Relaxed structures from a DFT study of one NH3 molecule in amorphous silicon oxycarbide with 9% C and no H (modelled as Si42C10O64)

They can include metastable forms, forms that only their symmetry keeps from distorting, and reference structures, such as a clean host or a free molecule. Many lattices were held, and may come from another functional. Learned potentials proposed many of the starting structures, and made any amorphous part.

A cell of the film with one added NH3 (10 C, 3 H, 1 N, 64 O and 42 Si atoms), relaxed in r2SCAN+rVV10:
120
Lattice="11.7218 -0.2661 -0.0354 -0.2665 11.6506 -0.3247 -0.0356 -0.3248 11.7668" pbc="T T T"
Si 9.341 10.158 -0.176
O 9.821 6.467 0.292
H 3.892 5.187 0.579
O 7.293 6.264 0.876
Si 1.497 8.578 0.891
O 10.223 2.098 1.106
Si 8.98 3.142 1.054
O 1.445 10.133 1.309
Si 6.463 1.457 1.435
O 2.914 7.943 1.437
O 9.246 10.006 1.44
Si 1.722 0.072 1.477
H 4.533 4.082 1.595
N 4.13 5.018 1.556
Si 8.807 6.197 1.562
O 0.237 7.88 1.631
O 7.657 2.48 1.688
O 6.916 0.013 1.982
O 0.406 0.79 2.071
H 3.247 4.978 2.064
O 2.952 0.748 2.216
Si 11.182 1.753 2.339
O 5.198 1.936 2.321
C 9.206 4.512 2.359
O 0.131 3.474 2.77
C 9.251 7.464 2.84
Si 8.683 9.328 2.816
Si 11.127 7.36 2.967
Si 3.307 7.938 3.016
O 7.049 9.571 2.958
Si 6.25 10.99 3.083
Si 4.168 1.034 3.207
O 4.629 11.245 3.206
Si 10.876 4.379 3.357
O 10.144 1.303 3.495
O 11.539 5.849 3.466
O 4.789 8.333 3.539
O 2.45 9.126 3.642
O 2.852 6.565 3.737
O 6.849 6.953 3.843
Si 8.478 3.919 4.111
O -0.109 8.71 4.095
O 9.246 10.206 4.072
O 1.115 11.146 4.213
O 7.615 2.552 4.292
Si 8.376 6.769 4.381
O 3.711 1.913 4.5
Si 1.203 9.55 4.507
Si 5.707 7.7 4.713
O 7.018 0.076 4.769
C 10.165 3.683 4.929
Si 10.439 1.897 4.986
O 2.818 4.45 5.175
O 0.284 1.787 5.273
O 5.328 3.842 5.282
Si 3.092 6.051 5.264
C 8.008 5.205 5.424
O 8.986 7.853 5.41
Si 7.582 1.413 5.468
Si 3.835 3.208 5.479
Si 9.39 10.827 5.569
Si 0.747 0.322 5.757
C 4.837 6.537 5.829
O 6.527 8.643 5.812
O 10.968 10.784 5.931
Si 6.085 5.105 6.018
C 9.268 0.979 6.086
O 1.482 9.372 6.078
O 2.036 6.823 6.269
Si 9.554 4.46 6.505
Si 8.012 8.501 6.519
O 6.668 1.999 6.686
O 8.58 9.992 6.729
O 1.718 0.518 7.013
O 3.515 2.799 7.016
Si 2.018 8.258 7.092
O 10.848 5.176 7.294
Si 4.582 7.281 7.532
O 3.588 8.56 7.47
O 8.211 7.396 7.707
Si 9.675 1.567 7.793
Si 7.032 3.066 7.884
C 8.887 3.291 7.895
C 6.251 4.785 7.857
O 11.31 1.485 7.993
O 1.333 4.004 7.968
Si 0.966 0.926 8.389
Si 2.67 3.153 8.365
O 3.771 6.125 8.366
O 5.932 7.463 8.434
O 1.092 8.36 8.408
Si 0.137 4.938 8.543
Si 7.197 6.356 8.486
O 0.429 11.232 8.928
O 9.058 0.672 9.014
O 2.055 1.866 9.133
Si 4.757 5.047 9.068
O 6.455 2.333 9.225
O 3.762 3.809 9.386
O 0.996 6.028 9.362
Si 9.199 3.965 9.64
O 10.835 4.105 9.666
Si 0.599 7.542 9.714
O 10.706 7.279 9.829
C 8.171 5.683 9.951
O 5.378 5.752 10.435
Si 9.451 0.908 10.593
O 11.073 0.849 10.718
Si 9.372 6.941 10.682
Si 0.283 -0.209 10.802
Si 6.866 2.41 10.78
C 8.711 2.627 10.94
O 8.715 8.425 10.989
O 1.342 8.05 11.059
O 10.869 9.962 11.1
Si 6.764 5.327 11.211
O 8.872 -0.427 11.393
O 6.361 3.776 11.489
O 1.637 0.037 11.649
O 6.184 1.172 11.591

A cell of the film with one added NH3 (10 C, 3 H, 1 N, 64 O and 42 Si atoms), relaxed in r2SCAN+rVV10:
120
Lattice="11.7218 -0.2661 -0.0354 -0.2665 11.6506 -0.3247 -0.0356 -0.3248 11.7668" pbc="T T T"
Si 9.317 10.209 -0.109
O 6.525 1.339 -0.033
O 6.526 4.204 0.06
O 9.819 6.543 0.361
H 4.421 2.547 0.467
O 7.279 6.46 0.934
Si 1.491 8.68 0.962
O 10.391 2.322 1.111
Si 9.021 3.211 1.078
O 1.459 10.249 1.344
Si 1.741 0.192 1.522
O 2.926 8.071 1.506
O 9.197 10.045 1.506
Si 6.686 1.381 1.57
Si 8.791 6.294 1.627
O 0.241 7.999 1.734
O 7.884 2.373 1.86
O 3.056 0.843 2.15
O 7.03 -0.054 2.172
O 0.494 0.949 2.2
O 5.351 1.923 2.343
Si 11.238 1.911 2.401
C 9.172 4.602 2.417
O 0.166 3.618 2.906
C 9.237 7.542 2.915
Si 8.672 9.388 2.905
Si 11.105 7.458 3.054
Si 3.297 8.046 3.088
Si 4.237 1.096 3.204
O 7.041 9.567 3.159
Si 6.24 10.988 3.251
O 4.62 11.286 3.266
Si 10.849 4.488 3.446
O 10.153 1.431 3.508
O 11.517 5.956 3.567
O 4.768 8.461 3.632
O 2.941 6.608 3.734
O 2.388 9.167 3.743
O 6.813 7.011 3.903
O 9.249 10.307 4.124
Si 8.44 3.982 4.165
O -0.162 8.814 4.191
O 1.109 11.232 4.289
O 7.562 2.623 4.398
Si 8.347 6.835 4.44
O 3.74 2.016 4.455
Si 1.156 9.638 4.604
Si 5.699 7.792 4.782
O 6.95 0.124 4.926
Si 10.406 1.981 5.026
C 10.121 3.764 5
O 2.811 4.541 5.199
O 0.25 1.872 5.337
O 5.313 3.926 5.338
Si 3.106 6.137 5.29
Si 3.818 3.287 5.472
C 7.975 5.279 5.482
O 8.951 7.929 5.464
Si 7.535 1.483 5.571
Si 9.371 10.909 5.629
Si 0.72 0.414 5.82
C 4.832 6.624 5.892
O 6.507 8.716 5.902
O 10.949 10.866 5.994
C 9.241 1.057 6.132
Si 6.075 5.19 6.07
O 1.439 9.466 6.175
O 2.043 6.931 6.27
Si 9.494 4.534 6.572
Si 8.002 8.574 6.591
O 6.623 2.06 6.799
O 8.571 10.065 6.789
O 3.427 2.833 6.981
O 1.681 0.602 7.085
Si 2.022 8.338 7.146
O 10.766 5.282 7.365
O 3.595 8.673 7.493
Si 4.592 7.396 7.587
O 8.204 7.467 7.775
Si 9.619 1.634 7.85
O 1.227 4.084 7.927
C 6.227 4.879 7.901
Si 6.988 3.149 7.981
C 8.839 3.357 7.964
O 11.253 1.542 8.062
Si 2.57 3.247 8.301
O 3.758 6.279 8.445
Si 0.915 1.002 8.455
O 5.928 7.547 8.524
O 1.126 8.393 8.485
Si 0.06 5.008 8.592
Si 7.189 6.43 8.559
O 8.965 0.725 9.041
O 0.418 11.31 9.006
Si 4.733 5.148 9.075
O 2.005 1.986 9.16
O 6.36 2.503 9.338
O 3.657 3.952 9.288
O 0.964 6.059 9.421
Si 9.143 3.988 9.731
O 10.785 4.155 9.722
Si 0.6 7.582 9.783
O 10.704 7.337 9.889
C 8.151 5.744 10.024
O 5.362 5.673 10.509
Si 9.335 0.966 10.628
O 10.969 0.894 10.732
Si 9.366 6.997 10.741
H 4.148 1.55 10.757
Si 0.219 -0.121 10.867
H 3.998 3.162 10.93
Si 6.586 2.472 10.955
C 8.605 2.673 11.003
O 8.711 8.483 11.032
O 1.329 8.095 11.137
N 4.548 2.361 11.235
O 10.859 10.033 11.2
Si 6.779 5.388 11.312
O 8.842 -0.393 11.451
O 1.578 0.181 11.702
